Relaxed crystal structures

UAu2Si (Cmcm), relaxed in r2SCAN:
{"group": "Cmcm", "cell": {"a": 4.008, "b": 18.901, "c": 4.337}, "sites": [["U", "4c", 0, 0.1067, 0.25], ["Si", "4c", 0, 0.3283, 0.25], ["Au", "4c", 0, 0.4571, 0.25], ["Au", "4c", 0, 0.7456, 0.25]]}
